Relaxed structures from a DFT study of Zr in place of Al at the 180° domain wall on (11-20) in wurtzite AlN

They can include metastable forms and reference structures, such as a clean host or a free molecule. Learned potentials proposed many of the starting structures, and made any amorphous part.

The defect with the wall at one place (Al119N120Zr, charge +1), relaxed in r2SCAN+rVV10:
240
Lattice="9.9454 0 0 0 10.7515 0 -0.0003 2.6871 23.3518" pbc="T T T"
N 2.792 2.966 0.82
Al 4.707 2.978 0.829
N 7.763 2.968 0.824
Al 9.678 2.979 0.835
N 0.306 4.74 0.819
Al 2.221 4.728 0.827
N 5.277 4.741 0.818
Al 7.192 4.73 0.828
N 2.792 8.341 0.819
N 7.764 8.343 0.82
Al 4.707 8.354 0.827
Al 9.679 8.354 0.829
N 0.307 10.115 0.823
Al 2.222 10.103 0.829
N 5.278 10.116 0.819
Al 7.192 10.105 0.829
Al 4.694 0.272 2.347
Al 9.666 0.272 2.348
Al 2.208 2.058 2.347
Al 7.179 2.059 2.348
Al 4.693 5.648 2.345
Al 9.666 5.648 2.345
N 2.804 5.65 2.348
N 7.776 5.651 2.349
N 0.318 7.432 2.35
Al 2.207 7.434 2.346
N 5.29 7.433 2.349
Al 7.18 7.435 2.346
N 2.804 0.274 2.35
N 7.776 0.275 2.35
N 0.318 2.056 2.353
N 5.29 2.056 2.35
N 2.799 2.957 3.899
Al 4.696 2.959 3.898
N 7.772 2.957 3.899
Al 9.669 2.958 3.897
N 0.313 4.749 3.894
Al 2.21 4.748 3.895
N 5.286 4.75 3.897
Al 7.182 4.748 3.895
N 2.799 8.332 3.898
Al 4.696 8.335 3.897
N 7.772 8.333 3.898
Al 9.669 8.335 3.897
N 0.313 10.125 3.898
Al 2.21 10.123 3.897
N 5.286 10.125 3.899
Al 7.183 10.124 3.897
N 0.317 2.055 5.445
Al 2.207 2.058 5.448
N 5.29 2.056 5.447
Al 7.179 2.059 5.448
Al 4.694 5.648 5.446
Al 9.666 5.648 5.441
N 2.805 5.65 5.444
N 7.776 5.651 5.444
N 0.317 7.432 5.446
Al 2.207 7.434 5.448
N 5.29 7.433 5.447
Al 7.179 7.435 5.447
N 2.804 11.025 5.447
Al 4.694 11.023 5.449
N 7.776 11.026 5.447
Al 9.666 11.023 5.447
N 2.792 2.963 6.977
Al 4.707 2.976 6.967
N 7.763 2.968 6.976
Al 9.678 2.977 6.962
N 0.31 4.738 6.964
Al 2.225 4.726 6.961
N 5.275 4.74 6.975
Al 7.19 4.729 6.962
N 2.792 8.341 6.978
N 7.764 8.343 6.976
Al 4.707 8.354 6.967
Al 9.678 8.355 6.964
N 0.307 10.115 6.975
Al 2.221 10.104 6.967
N 5.277 10.117 6.978
Al 7.192 10.105 6.967
Al 2.894 2.038 8.605
Al 7.865 2.04 8.602
N 9.78 2.049 8.598
N 4.808 2.053 8.609
Al 0.408 5.668 8.58
N 2.322 5.654 8.603
Al 5.378 5.667 8.601
N 7.291 5.657 8.599
Al 2.895 7.417 8.606
N 4.808 7.43 8.609
Al 7.864 7.418 8.602
N 9.78 7.428 8.604
Al 0.406 11.039 8.601
N 2.321 11.027 8.608
Al 5.38 11.041 8.607
N 7.294 11.03 8.607
Al 0.423 2.957 10.109
N 2.312 2.962 10.138
Al 5.396 2.96 10.126
N 7.287 2.963 10.137
Al 2.912 4.744 10.116
N 4.798 4.746 10.136
Al 7.88 4.747 10.109
N 9.771 4.743 10.1
Al 0.424 8.336 10.117
N 2.312 8.335 10.141
Al 5.396 8.337 10.125
N 7.287 8.336 10.137
Al 2.911 10.121 10.126
N 4.8 10.12 10.14
Al 7.88 10.122 10.124
N 9.771 10.114 10.133
Al 0.43 5.645 11.612
N 9.777 2.046 11.661
Al 2.912 2.058 11.677
N 4.805 2.063 11.687
Al 7.879 2.053 11.673
N 2.325 5.642 11.691
Al 5.397 5.654 11.669
N 7.287 5.653 11.669
Al 2.911 7.441 11.684
N 4.804 7.441 11.69
Al 7.881 7.442 11.68
N 9.786 7.436 11.697
Al 0.426 11.022 11.663
N 2.321 11.02 11.688
Al 5.392 11.022 11.683
N 7.288 11.02 11.683
N 9.732 4.672 13.102
Al 0.431 2.9 13.2
Al 5.397 2.938 13.238
N 7.289 2.936 13.24
N 2.326 2.961 13.241
Al 2.962 4.735 13.211
N 4.851 4.75 13.242
Al 7.828 4.721 13.188
N 2.326 8.335 13.249
Al 5.397 8.346 13.226
N 7.289 8.348 13.228
Al 0.431 8.398 13.206
Al 2.913 10.138 13.24
N 4.807 10.132 13.245
Al 7.88 10.142 13.233
N 9.779 10.164 13.231
Al 2.913 2.062 14.799
N 4.806 2.062 14.799
Al 7.882 2.059 14.799
N 9.787 2.082 14.799
Zr 0.349 5.646 14.799
N 2.419 5.646 14.798
Al 5.428 5.646 14.799
N 7.385 5.646 14.799
N 4.852 7.444 14.799
Al 2.962 7.474 14.799
Al 7.829 7.501 14.799
N 9.733 7.604 14.799
Al 0.423 11.031 14.799
N 2.319 11.025 14.799
Al 5.398 11.021 14.799
N 7.299 11.02 14.799
N 2.326 8.335 16.348
Al 0.431 2.9 16.396
Al 5.398 2.938 16.359
N 7.289 2.936 16.358
N 2.327 2.961 16.356
Al 2.962 4.734 16.385
N 4.851 4.75 16.355
Al 7.828 4.721 16.409
Al 5.398 8.346 16.371
N 7.289 8.348 16.37
Al 0.431 8.398 16.391
Al 2.913 10.138 16.357
N 4.807 10.132 16.353
Al 7.88 10.142 16.364
N 9.78 10.164 16.367
N 9.732 4.673 16.496
N 4.805 2.062 17.91
N 2.325 5.642 17.905
Al 5.397 5.653 17.93
N 7.288 5.653 17.929
Al 2.911 7.442 17.916
N 4.804 7.44 17.907
Al 7.881 7.443 17.919
N 9.786 7.436 17.9
Al 0.426 11.021 17.936
N 2.322 11.02 17.91
Al 5.393 11.021 17.917
N 7.288 11.02 17.914
Al 2.912 12.81 17.923
Al 7.879 12.805 17.926
N 9.777 12.797 17.936
Al 0.43 5.645 17.987
Al 0.421 2.955 19.484
N 2.318 2.957 19.462
Al 5.394 2.958 19.468
N 7.292 2.959 19.463
Al 2.911 4.746 19.476
N 4.804 4.75 19.464
Al 7.879 4.748 19.484
N 9.777 4.747 19.5
Al 0.422 8.333 19.476
N 2.317 8.33 19.459
Al 5.395 8.335 19.468
N 7.293 8.331 19.463
Al 2.909 10.123 19.467
N 4.805 10.124 19.46
Al 7.878 10.123 19.469
N 9.776 10.118 19.468
Al 0.425 5.649 21.048
N 2.314 5.65 21.014
Al 5.394 5.649 21.027
N 7.283 5.65 21.02
Al 2.91 7.435 21.022
N 4.799 7.433 21.009
Al 7.88 7.434 21.026
N 9.771 7.431 21.013
Al 0.422 11.021 21.027
N 2.312 11.023 21.009
Al 5.395 11.023 21.021
N 7.285 11.025 21.011
Al 2.909 12.808 21.024
N 4.799 12.809 21.009
Al 7.88 12.809 21.026
N 9.77 12.805 21.019
Al 0.406 2.976 22.548
N 2.321 2.964 22.542
Al 5.379 2.977 22.541
N 7.294 2.966 22.543
Al 2.895 4.726 22.544
N 4.808 4.739 22.543
Al 7.865 4.728 22.549
N 2.321 8.341 22.54
N 7.294 8.342 22.542
Al 0.407 8.354 22.544
Al 5.38 8.354 22.541
Al 2.894 10.104 22.541
N 4.808 10.116 22.54
Al 7.865 10.104 22.542
N 9.78 10.115 22.544
N 9.78 4.737 22.555

The defect with the wall at one place (Al119N120Zr, charge +1), relaxed in r2SCAN+rVV10:
240
Lattice="9.9454 0 0 0 10.7515 0 -0.0003 2.6871 23.3518" pbc="T T T"
N 2.806 2.966 0.812
Al 4.72 2.978 0.812
N 7.779 2.964 0.814
Al 9.694 2.975 0.807
N 0.32 4.737 0.804
Al 2.235 4.728 0.808
N 5.292 4.741 0.814
Al 7.206 4.726 0.81
N 2.809 8.345 0.805
N 7.778 8.343 0.808
Al 4.722 8.355 0.807
Al 9.692 8.357 0.786
N 0.32 10.116 0.81
Al 2.236 10.106 0.808
N 5.292 10.118 0.814
Al 7.205 10.105 0.811
N 2.813 0.273 2.343
Al 4.704 0.275 2.331
N 7.788 0.272 2.347
Al 9.676 0.273 2.323
N 0.329 2.052 2.338
Al 2.22 2.059 2.33
N 5.301 2.058 2.345
Al 7.189 2.058 2.331
Al 4.704 5.648 2.331
N 7.788 5.65 2.343
Al 9.677 5.646 2.314
N 2.814 5.652 2.342
N 0.33 7.432 2.305
Al 2.22 7.435 2.314
N 5.301 7.434 2.342
Al 7.188 7.432 2.321
Al 9.67 8.334 3.818
N 2.812 2.957 3.889
Al 4.708 2.959 3.888
N 7.779 2.956 3.893
Al 9.674 2.959 3.869
N 0.323 4.735 3.866
Al 2.222 4.741 3.879
Al 7.188 4.746 3.882
N 5.296 4.752 3.893
N 2.813 8.341 3.874
Al 4.704 8.342 3.875
N 7.775 8.33 3.897
N 0.314 10.125 3.902
Al 2.22 10.131 3.886
N 5.296 10.129 3.896
Al 7.189 10.129 3.889
N 0.369 7.362 5.308
N 0.321 2.101 5.437
Al 2.221 2.079 5.439
Al 7.187 2.075 5.446
N 2.812 5.625 5.446
Al 4.703 5.627 5.444
N 7.774 5.649 5.447
Al 9.67 5.588 5.406
Al 2.272 7.41 5.394
N 5.249 7.438 5.448
Al 7.138 7.423 5.417
N 2.811 11.036 5.433
Al 4.703 11.035 5.432
Al 9.669 11.086 5.412
N 5.294 2.069 5.451
N 7.774 11.024 5.455
N 2.802 2.957 7.005
Al 4.702 2.957 7.005
N 7.781 2.962 7.005
Al 9.677 2.968 7.005
Al 2.218 4.748 7.005
Al 7.188 4.75 7.005
N 0.313 4.771 7.005
N 5.294 4.751 7.005
N 2.716 8.334 7.005
Al 4.672 8.335 7.005
N 7.68 8.334 7.005
Zr 9.75 8.335 7.005
N 5.248 10.132 7.005
Al 2.271 10.189 7.005
Al 7.137 10.163 7.005
N 0.367 10.293 7.005
N 0.32 2.101 8.573
Al 2.22 2.079 8.57
N 5.293 2.069 8.559
Al 7.187 2.075 8.563
N 2.811 5.625 8.564
Al 4.702 5.627 8.565
N 7.774 5.649 8.562
Al 9.669 5.588 8.603
Al 2.272 7.41 8.615
N 5.248 7.438 8.562
Al 7.138 7.423 8.592
N 2.811 11.036 8.576
Al 4.702 11.035 8.577
N 7.774 11.024 8.554
Al 9.669 11.086 8.597
N 0.368 7.362 8.701
N 2.812 2.957 10.12
Al 4.707 2.958 10.123
N 7.778 2.957 10.116
Al 9.674 2.958 10.143
N 0.323 4.734 10.143
Al 2.221 4.742 10.133
Al 7.188 4.747 10.129
N 5.295 4.75 10.116
N 2.812 8.342 10.135
Al 4.703 8.342 10.137
N 7.774 8.331 10.111
N 0.314 10.124 10.106
Al 2.219 10.131 10.126
N 5.295 10.128 10.113
Al 7.189 10.13 10.122
Al 9.669 8.333 10.193
N 0.323 2.055 11.674
Al 2.222 2.06 11.675
N 5.295 2.061 11.667
Al 7.19 2.06 11.673
N 2.808 5.647 11.669
Al 4.706 5.646 11.674
N 7.782 5.646 11.668
Al 9.679 5.643 11.69
N 0.323 7.436 11.706
Al 2.221 7.437 11.69
N 5.296 7.438 11.67
Al 7.189 7.434 11.682
N 2.807 11.02 11.669
Al 4.705 11.024 11.674
N 7.783 11.019 11.665
Al 9.678 11.022 11.682
N 2.815 2.961 13.217
Al 4.705 2.96 13.227
N 7.788 2.96 13.215
Al 9.677 2.958 13.233
N 0.329 4.741 13.225
Al 2.219 4.745 13.232
N 5.301 4.745 13.215
Al 7.191 4.745 13.23
N 2.817 8.339 13.226
Al 4.705 8.337 13.233
N 7.786 8.338 13.22
N 0.328 10.119 13.219
Al 2.219 10.122 13.232
N 5.301 10.122 13.215
Al 7.19 10.123 13.228
Al 9.675 8.337 13.254
Al 2.234 2.041 14.748
Al 7.206 2.041 14.747
N 0.32 2.052 14.75
N 5.292 2.053 14.746
N 2.806 5.654 14.749
Al 4.72 5.665 14.748
N 7.778 5.653 14.748
N 5.292 7.427 14.749
N 2.806 11.031 14.748
Al 4.72 11.043 14.747
N 7.778 11.03 14.746
Al 9.693 11.043 14.75
Al 9.693 5.664 14.754
N 0.319 7.426 14.761
Al 2.235 7.416 14.754
Al 7.205 7.415 14.751
Al 0.421 2.978 16.387
N 2.335 2.967 16.377
Al 5.393 2.978 16.385
N 7.307 2.965 16.377
Al 2.907 4.729 16.386
N 4.822 4.74 16.377
Al 7.878 4.727 16.386
N 9.793 4.739 16.381
N 2.336 8.343 16.381
N 7.307 8.341 16.378
Al 0.422 8.354 16.393
Al 5.392 8.354 16.386
Al 2.908 10.105 16.385
N 4.822 10.116 16.376
Al 7.878 10.104 16.384
N 9.793 10.116 16.377
Al 2.92 2.059 17.904
Al 0.433 5.647 17.905
Al 5.406 5.647 17.904
N 7.296 5.649 17.908
N 2.324 5.65 17.908
Al 2.921 7.434 17.906
N 4.81 7.432 17.908
Al 7.892 7.434 17.905
N 9.782 7.431 17.91
Al 0.434 11.024 17.902
N 2.324 11.026 17.906
Al 5.406 11.023 17.903
N 7.296 11.025 17.906
N 4.81 12.808 17.907
Al 7.892 12.81 17.903
N 9.782 12.808 17.907
Al 0.431 2.958 19.454
N 2.328 2.957 19.455
Al 5.404 2.958 19.454
N 7.3 2.956 19.456
Al 2.917 4.748 19.455
N 4.814 4.749 19.456
Al 7.89 4.747 19.455
N 9.787 4.749 19.456
Al 0.431 8.334 19.455
N 2.328 8.333 19.457
Al 5.404 8.334 19.455
N 7.3 8.332 19.456
Al 2.917 10.123 19.453
N 4.814 10.125 19.454
Al 7.89 10.123 19.453
N 9.787 10.124 19.452
Al 0.434 5.647 21.005
N 2.324 5.65 21.005
Al 5.406 5.647 21.006
N 7.296 5.649 21.004
Al 2.92 7.434 21.005
N 4.81 7.432 21.004
Al 7.893 7.433 21.005
N 9.782 7.431 21.002
Al 0.434 11.023 20.999
N 2.324 11.026 21.002
Al 5.406 11.024 21.003
N 7.295 11.026 21.001
Al 2.92 12.811 21.005
N 4.81 12.808 21.005
Al 7.892 12.81 21.005
N 9.783 12.807 21.003
Al 0.422 2.979 22.521
N 2.336 2.967 22.533
Al 5.393 2.978 22.525
N 7.308 2.965 22.535
Al 2.908 4.729 22.524
N 4.822 4.741 22.536
Al 7.878 4.727 22.524
N 9.793 4.739 22.532
N 2.336 8.343 22.534
N 7.307 8.339 22.535
Al 0.421 8.353 22.519
Al 5.393 8.352 22.525
Al 2.91 10.104 22.52
N 4.825 10.116 22.532
Al 7.875 10.101 22.519
N 9.79 10.113 22.521

The defect with the wall at one place (Al119N120Zr, charge +1), relaxed in r2SCAN+rVV10:
240
Lattice="9.9454 0 0 0 10.7515 0 -0.0003 2.6871 23.3518" pbc="T T T"
N 2.795 2.966 0.815
Al 4.71 2.977 0.819
N 7.768 2.966 0.815
Al 9.682 2.978 0.819
N 0.309 4.739 0.816
Al 2.224 4.728 0.819
N 5.281 4.74 0.816
Al 7.196 4.728 0.82
N 2.795 8.341 0.816
N 7.767 8.342 0.817
Al 4.71 8.353 0.82
Al 9.682 8.353 0.82
N 0.309 10.115 0.811
Al 2.224 10.104 0.817
N 5.281 10.115 0.814
Al 7.195 10.104 0.818
N 2.807 0.274 2.343
Al 4.696 0.271 2.336
N 7.779 0.274 2.342
Al 9.668 0.272 2.331
N 0.32 2.056 2.344
Al 2.21 2.058 2.337
N 5.292 2.056 2.346
Al 7.182 2.059 2.337
N 2.807 5.649 2.346
Al 4.696 5.647 2.338
N 7.779 5.649 2.346
Al 9.669 5.646 2.337
N 0.321 7.43 2.344
Al 2.21 7.433 2.337
N 5.292 7.431 2.346
Al 7.182 7.433 2.338
N 2.801 2.956 3.894
Al 4.699 2.958 3.889
N 7.774 2.957 3.894
Al 9.671 2.958 3.887
N 0.315 4.748 3.893
Al 2.212 4.747 3.888
N 5.288 4.749 3.895
Al 7.185 4.748 3.89
N 2.802 8.331 3.895
Al 4.699 8.333 3.889
N 7.774 8.332 3.894
Al 9.671 8.332 3.885
N 0.316 10.123 3.882
Al 2.213 10.122 3.884
N 5.288 10.124 3.892
Al 7.184 10.122 3.884
N 0.319 2.054 5.441
Al 2.209 2.057 5.439
N 5.292 2.057 5.445
Al 7.181 2.06 5.44
N 2.806 5.647 5.443
Al 4.696 5.646 5.441
N 7.778 5.649 5.445
Al 9.668 5.645 5.439
N 0.319 7.429 5.437
Al 2.209 7.431 5.439
N 5.293 7.431 5.444
Al 7.182 7.434 5.44
N 2.808 11.025 5.437
Al 4.696 11.024 5.435
N 7.777 11.026 5.437
Al 9.667 11.023 5.419
Al 9.678 8.353 6.949
N 0.321 10.112 6.937
Al 2.236 10.097 6.948
Al 7.186 10.106 6.949
N 2.789 2.959 6.977
Al 4.705 2.976 6.962
N 7.768 2.965 6.974
Al 9.68 2.977 6.955
N 0.312 4.733 6.968
Al 2.228 4.725 6.96
N 5.275 4.739 6.976
Al 7.191 4.728 6.962
N 2.795 8.335 6.974
Al 4.71 8.349 6.961
N 7.764 8.347 6.973
N 5.271 10.117 6.972
Al 0.409 11.043 8.532
Al 2.894 2.042 8.606
Al 7.864 2.05 8.603
N 4.804 2.056 8.61
N 9.786 2.054 8.616
N 2.326 5.649 8.605
Al 0.413 5.663 8.585
Al 5.378 5.664 8.605
N 7.291 5.652 8.602
Al 2.9 7.41 8.6
N 4.809 7.428 8.606
Al 7.865 7.409 8.594
N 9.781 7.411 8.578
N 2.323 11.023 8.607
Al 5.381 11.049 8.591
N 7.286 11.042 8.588
N 9.722 10.044 9.992
Al 0.431 3.023 10.1
N 2.318 2.961 10.148
Al 5.397 2.972 10.12
N 7.281 2.977 10.127
Al 2.913 4.758 10.134
N 4.799 4.752 10.144
Al 7.88 4.764 10.127
N 9.772 4.783 10.13
Al 0.431 8.279 10.092
N 2.318 8.339 10.138
Al 5.397 8.317 10.132
N 7.281 8.316 10.137
Al 2.959 10.106 10.101
N 4.841 10.121 10.139
Al 7.828 10.095 10.079
Al 2.96 2.097 11.697
N 4.849 2.067 11.695
Al 7.826 2.124 11.697
N 9.73 2.227 11.695
N 2.317 5.647 11.694
Al 5.396 5.645 11.697
N 7.296 5.644 11.695
Al 0.421 5.656 11.696
Al 2.91 7.436 11.696
N 4.804 7.439 11.695
Al 7.88 7.435 11.696
N 9.785 7.459 11.693
Zr 0.345 11.021 11.692
N 2.414 11.02 11.694
Al 5.424 11.022 11.695
N 7.382 11.02 11.693
N 2.325 2.959 13.245
N 4.805 4.755 13.249
Al 0.43 3.021 13.287
Al 5.396 2.97 13.267
N 7.288 2.972 13.266
Al 2.912 4.762 13.253
Al 7.878 4.766 13.26
N 9.778 4.788 13.263
Al 0.43 8.276 13.292
N 2.325 8.336 13.252
Al 5.396 8.314 13.255
N 7.288 8.312 13.254
Al 2.96 10.11 13.281
N 4.85 10.125 13.251
Al 7.827 10.097 13.304
N 9.731 10.05 13.39
Al 2.911 2.065 14.811
N 4.804 2.064 14.803
Al 7.88 2.066 14.815
N 9.785 2.06 14.797
Al 0.425 5.645 14.832
N 2.321 5.644 14.806
Al 5.392 5.645 14.813
N 7.288 5.644 14.81
Al 2.912 7.433 14.818
N 4.805 7.438 14.806
Al 7.878 7.429 14.822
N 9.777 7.422 14.832
N 2.325 11.017 14.801
Al 5.397 11.029 14.826
N 7.288 11.028 14.824
Al 0.431 11.021 14.882
Al 0.422 2.957 16.373
N 2.317 2.955 16.354
Al 5.395 2.958 16.365
N 7.293 2.956 16.358
Al 2.909 4.747 16.364
N 4.805 4.748 16.356
Al 7.878 4.748 16.367
N 9.776 4.742 16.363
Al 0.421 8.33 16.381
N 2.318 8.334 16.357
Al 5.394 8.333 16.365
N 7.292 8.335 16.358
Al 2.911 10.122 16.373
N 4.804 10.125 16.359
Al 7.879 10.124 16.381
N 9.777 10.122 16.394
Al 2.908 2.062 17.915
N 4.804 2.061 17.906
Al 0.42 5.642 17.92
N 2.317 5.644 17.906
Al 5.392 5.644 17.914
N 7.29 5.645 17.909
Al 2.907 7.435 17.916
N 4.804 7.436 17.907
Al 7.878 7.435 17.919
N 9.775 7.432 17.916
Al 0.422 11.021 17.94
N 2.319 11.022 17.911
Al 5.392 11.021 17.919
N 7.288 11.022 17.916
Al 7.878 12.812 17.918
N 9.776 12.81 17.91
Al 0.42 2.958 19.465
N 2.317 2.957 19.458
Al 5.393 2.958 19.462
N 7.289 2.957 19.46
Al 2.906 4.748 19.462
N 4.803 4.748 19.458
Al 7.878 4.748 19.463
N 9.775 4.747 19.462
Al 0.42 8.331 19.469
N 2.317 8.332 19.459
Al 5.392 8.332 19.463
N 7.289 8.332 19.461
Al 2.907 10.122 19.466
N 4.803 10.123 19.461
Al 7.878 10.123 19.469
N 9.775 10.122 19.472
Al 0.423 5.646 21.017
N 2.313 5.649 21.007
Al 5.395 5.647 21.015
N 7.285 5.649 21.008
Al 2.909 7.433 21.016
N 4.799 7.431 21.007
Al 7.881 7.433 21.017
N 9.771 7.43 21.011
Al 0.423 11.023 21.023
N 2.313 11.025 21.009
Al 5.395 11.023 21.017
N 7.284 11.025 21.011
Al 2.909 12.809 21.015
N 4.799 12.807 21.006
Al 7.881 12.809 21.016
N 9.771 12.807 21.008
Al 0.409 2.977 22.532
N 2.324 2.966 22.536
Al 5.381 2.977 22.533
N 7.296 2.966 22.537
Al 2.896 4.728 22.533
N 4.81 4.739 22.537
Al 7.867 4.728 22.534
N 9.782 4.739 22.538
N 2.324 8.341 22.538
N 7.296 8.341 22.538
Al 0.409 8.352 22.536
Al 5.381 8.352 22.534
Al 2.896 10.103 22.535
N 4.81 10.114 22.538
Al 7.867 10.103 22.536
N 9.782 10.114 22.541

The defect with the wall at one place (Al119N120Zr, charge +1), relaxed in r2SCAN+rVV10:
240
Lattice="9.9454 0 0 0 10.7515 0 -0.0003 2.6871 23.3518" pbc="T T T"
N 2.795 2.965 0.815
Al 4.71 2.977 0.819
N 7.768 2.966 0.814
Al 9.682 2.977 0.819
N 0.309 4.739 0.816
Al 2.224 4.728 0.82
N 5.281 4.74 0.815
Al 7.195 4.728 0.819
N 2.795 8.341 0.816
N 7.767 8.342 0.816
Al 4.71 8.353 0.819
Al 9.682 8.353 0.82
N 0.309 10.114 0.812
Al 2.224 10.104 0.818
N 5.281 10.115 0.813
Al 7.195 10.104 0.817
N 2.806 0.274 2.344
Al 4.696 0.272 2.334
N 7.779 0.274 2.341
Al 9.668 0.272 2.33
N 0.32 2.056 2.345
Al 2.21 2.058 2.337
N 5.292 2.056 2.345
Al 7.182 2.059 2.335
N 2.806 5.649 2.346
Al 4.696 5.647 2.337
N 7.779 5.649 2.345
Al 9.669 5.647 2.336
N 0.32 7.43 2.344
Al 2.21 7.433 2.337
N 5.293 7.432 2.345
Al 7.182 7.433 2.337
N 2.801 2.956 3.894
Al 4.699 2.958 3.89
N 7.774 2.958 3.891
Al 9.671 2.958 3.889
N 0.316 4.747 3.892
Al 2.213 4.747 3.891
N 5.288 4.748 3.894
Al 7.185 4.749 3.889
N 2.802 8.332 3.893
Al 4.699 8.332 3.89
N 7.775 8.334 3.892
Al 9.672 8.332 3.886
N 0.317 10.122 3.882
Al 2.214 10.123 3.888
N 5.287 10.124 3.89
Al 7.184 10.124 3.883
N 0.314 2.059 5.444
Al 2.211 2.059 5.436
N 5.287 2.061 5.446
Al 7.184 2.062 5.432
N 2.801 5.643 5.447
Al 4.698 5.645 5.436
N 7.775 5.645 5.443
Al 9.672 5.643 5.433
N 0.315 7.434 5.44
Al 2.212 7.434 5.434
N 5.289 7.436 5.444
Al 7.186 7.436 5.434
N 2.8 11.021 5.444
Al 4.695 11.023 5.429
N 7.774 11.022 5.435
Al 9.672 11.021 5.414
N 2.799 2.954 6.998
Al 4.689 2.962 6.989
N 7.779 2.963 6.989
Al 9.668 2.959 6.987
N 0.319 4.738 6.99
Al 2.21 4.743 6.993
N 5.29 4.744 6.993
Al 7.179 4.747 6.986
N 2.806 8.338 6.99
Al 4.694 8.334 6.987
N 7.778 8.34 6.994
Al 9.67 8.335 6.981
N 0.321 10.121 6.966
Al 2.214 10.122 6.99
N 5.287 10.12 6.984
Al 7.17 10.12 6.968
Al 9.641 11.045 8.442
N 0.305 2.046 8.54
Al 2.231 2.031 8.521
N 5.271 2.064 8.527
Al 7.182 2.06 8.504
N 2.796 5.646 8.527
Al 4.709 5.662 8.514
N 7.762 5.655 8.517
Al 9.675 5.668 8.494
N 0.325 7.413 8.498
Al 2.238 7.409 8.503
N 5.271 7.429 8.524
Al 7.186 7.412 8.505
N 2.809 11.019 8.534
Al 4.729 11.047 8.503
N 7.735 11.042 8.502
N 9.731 10.029 10.021
Al 0.417 3.046 10.127
N 7.291 2.986 10.143
N 9.785 4.787 10.149
Al 0.413 8.288 10.128
Al 2.963 10.077 10.141
Al 7.803 10.083 10.103
N 2.327 2.965 10.165
Al 5.383 2.994 10.151
Al 2.899 4.74 10.164
N 4.81 4.751 10.165
Al 7.867 4.751 10.156
N 2.329 8.337 10.159
Al 5.385 8.33 10.163
N 7.291 8.317 10.159
N 4.869 10.119 10.153
Al 2.963 2.094 11.691
N 4.845 2.064 11.696
Al 7.829 2.124 11.691
N 9.725 2.228 11.695
N 2.312 5.649 11.7
Al 5.398 5.647 11.695
N 7.291 5.649 11.699
Al 0.424 5.656 11.696
Al 2.912 7.431 11.694
N 4.799 7.434 11.699
Al 7.882 7.434 11.695
N 9.78 7.451 11.702
Zr 0.352 11.026 11.683
N 2.419 11.02 11.694
Al 5.43 11.025 11.692
N 7.376 11.027 11.694
N 2.325 2.956 13.243
Al 0.43 3.021 13.288
Al 5.396 2.971 13.269
N 7.287 2.971 13.265
Al 2.912 4.759 13.257
N 4.805 4.756 13.25
Al 7.878 4.765 13.263
N 9.777 4.787 13.265
Al 0.43 8.277 13.295
N 2.325 8.334 13.253
Al 5.397 8.315 13.258
N 7.288 8.313 13.255
Al 2.961 10.107 13.284
N 4.85 10.126 13.251
Al 7.83 10.098 13.303
N 9.734 10.051 13.384
Al 2.91 2.064 14.811
N 4.804 2.063 14.804
Al 7.88 2.067 14.814
N 9.785 2.059 14.796
Al 0.425 5.644 14.833
N 2.321 5.643 14.807
Al 5.392 5.644 14.814
N 7.287 5.645 14.811
Al 2.912 7.433 14.819
N 4.804 7.437 14.807
Al 7.878 7.43 14.822
N 9.776 7.421 14.834
N 2.325 11.017 14.802
Al 5.397 11.028 14.826
N 7.288 11.028 14.823
Al 0.43 11.02 14.879
Al 0.421 2.956 16.373
N 2.317 2.954 16.354
Al 5.394 2.958 16.366
N 7.293 2.956 16.358
Al 2.909 4.747 16.366
N 4.804 4.747 16.357
Al 7.878 4.747 16.367
N 9.776 4.741 16.364
Al 0.421 8.33 16.382
N 2.318 8.333 16.358
Al 5.394 8.332 16.366
N 7.292 8.335 16.36
Al 2.911 10.121 16.374
N 4.804 10.124 16.359
Al 7.879 10.124 16.381
N 9.777 10.122 16.393
Al 2.908 2.061 17.916
N 4.804 2.06 17.907
Al 0.419 5.642 17.921
N 2.317 5.644 17.907
Al 5.392 5.644 17.915
N 7.289 5.645 17.909
Al 2.907 7.435 17.917
N 4.803 7.436 17.908
Al 7.878 7.435 17.919
N 9.775 7.432 17.917
Al 0.422 11.021 17.939
N 2.318 11.022 17.911
Al 5.392 11.021 17.92
N 7.288 11.022 17.916
Al 7.878 12.812 17.918
N 9.776 12.809 17.911
Al 0.42 2.958 19.465
N 2.317 2.956 19.458
Al 5.393 2.958 19.462
N 7.289 2.957 19.46
Al 2.906 4.747 19.462
N 4.803 4.748 19.459
Al 7.878 4.748 19.463
N 9.775 4.747 19.462
Al 0.42 8.331 19.469
N 2.317 8.332 19.46
Al 5.392 8.332 19.463
N 7.289 8.332 19.461
Al 2.907 10.122 19.466
N 4.803 10.123 19.461
Al 7.878 10.123 19.469
N 9.775 10.121 19.472
Al 0.423 5.646 21.017
N 2.312 5.648 21.007
Al 5.395 5.647 21.015
N 7.285 5.649 21.008
Al 2.909 7.433 21.017
N 4.799 7.431 21.008
Al 7.881 7.433 21.017
N 9.771 7.43 21.011
Al 0.423 11.023 21.023
N 2.313 11.024 21.009
Al 5.395 11.023 21.017
N 7.284 11.025 21.011
Al 2.909 12.809 21.015
N 4.799 12.807 21.006
Al 7.881 12.809 21.016
N 9.771 12.806 21.008
Al 0.41 2.977 22.533
N 2.324 2.965 22.537
Al 5.381 2.977 22.532
N 7.295 2.966 22.536
Al 2.895 4.728 22.533
N 4.81 4.739 22.537
Al 7.868 4.728 22.533
N 9.782 4.738 22.538
N 2.324 8.34 22.538
N 7.296 8.341 22.538
Al 0.409 8.352 22.536
Al 5.381 8.352 22.534
Al 2.896 10.103 22.535
N 4.81 10.114 22.538
Al 7.867 10.103 22.535
N 9.782 10.113 22.541
